Relaxed structures: monolayer Bi2Te3 on ZrTe2

The learned potential PET-MAD placed the sheet on the contact. DFT then relaxed the sheet and the contact's outer planes.

The sheet on a slab of the contact (Bi14Te57Zr18), relaxed in r2SCAN+rVV10:
89
Lattice="-2.186 11.359 0 -8.7441 -7.5726 0 0 0 35.9708" pbc="T T F"
Te -8.015 -5.469 7.187
Te -5.101 -2.945 7.187
Te -8.744 -1.683 7.187
Te -2.186 -0.421 7.187
Te -5.829 0.841 7.187
Te -9.473 2.104 7.187
Te -2.915 3.366 7.187
Te -6.558 4.628 7.187
Te -3.643 7.152 7.187
Zr -7.287 -3.366 9.026
Zr -4.372 -0.841 9.026
Zr -8.015 0.421 9.026
Zr -1.457 1.683 9.026
Zr -5.101 2.945 9.026
Zr -8.744 4.207 9.026
Zr -2.186 5.469 9.026
Zr -5.829 6.731 9.026
Zr -2.915 9.256 9.026
Te -5.829 -5.048 10.854
Te -2.915 -2.524 10.854
Te -6.558 -1.262 10.854
Te 0 0 10.854
Te -3.643 1.262 10.854
Te -7.287 2.524 10.854
Te -0.729 3.786 10.854
Te -4.372 5.048 10.854
Te -1.457 7.573 10.854
Te -5.106 -2.957 14.043
Te -2.171 -0.418 14.049
Te -5.834 0.852 14.045
Te -8.01 -5.474 14.062
Te -8.752 -1.676 14.058
Te -9.478 2.114 14.062
Te -2.906 3.368 14.063
Te -6.566 4.619 14.062
Te -3.645 7.148 14.062
Zr -7.293 -3.361 15.881
Zr -4.369 -0.843 15.852
Zr -8.021 0.433 15.883
Zr -1.446 1.684 15.893
Zr -5.093 2.944 15.888
Zr -8.745 4.206 15.911
Zr -2.188 5.472 15.897
Zr -5.837 6.719 15.884
Zr -2.918 9.253 15.893
Te -5.842 -5.036 17.729
Te -9.471 -3.779 17.736
Te -2.935 -2.533 17.695
Te -6.552 -1.246 17.682
Te -10.2 0.005 17.737
Te -3.632 1.244 17.699
Te -7.27 2.526 17.733
Te -4.375 5.045 17.738
Te -2.19 11.348 17.744
Te -8.792 -5.654 21.263
Te -6.607 -1.907 21.316
Te -2.222 -1.858 21.301
Te -8.815 1.89 21.263
Te -4.444 1.922 21.3
Te -6.58 5.683 21.273
Te -2.238 5.684 21.275
Bi -8.803 -3.153 23.011
Bi -4.412 -3.152 23.019
Bi -6.62 0.646 23.013
Bi -2.231 0.655 23.008
Bi -8.794 4.427 22.972
Bi -4.421 4.436 23.012
Bi -2.23 8.212 23.002
Te -6.602 -4.417 25.048
Te -4.422 -0.616 25.042
Te -2.232 10.747 25.045
Te -8.8 -0.623 25.065
Te -6.617 3.166 25.053
Te -2.236 3.17 25.079
Te -4.416 6.954 25.075
Bi -8.795 -5.669 27.114
Bi -6.61 -1.885 27.108
Bi -2.231 -1.88 27.11
Bi -8.795 1.905 27.112
Bi -4.425 1.909 27.112
Bi -6.607 5.691 27.114
Bi -2.236 5.69 27.121
Te -8.785 -3.144 28.83
Te -4.419 -3.141 28.822
Te -6.612 0.636 28.823
Te -2.238 0.647 28.826
Te -8.792 4.427 28.829
Te -4.425 4.424 28.833
Te -2.24 8.223 28.831
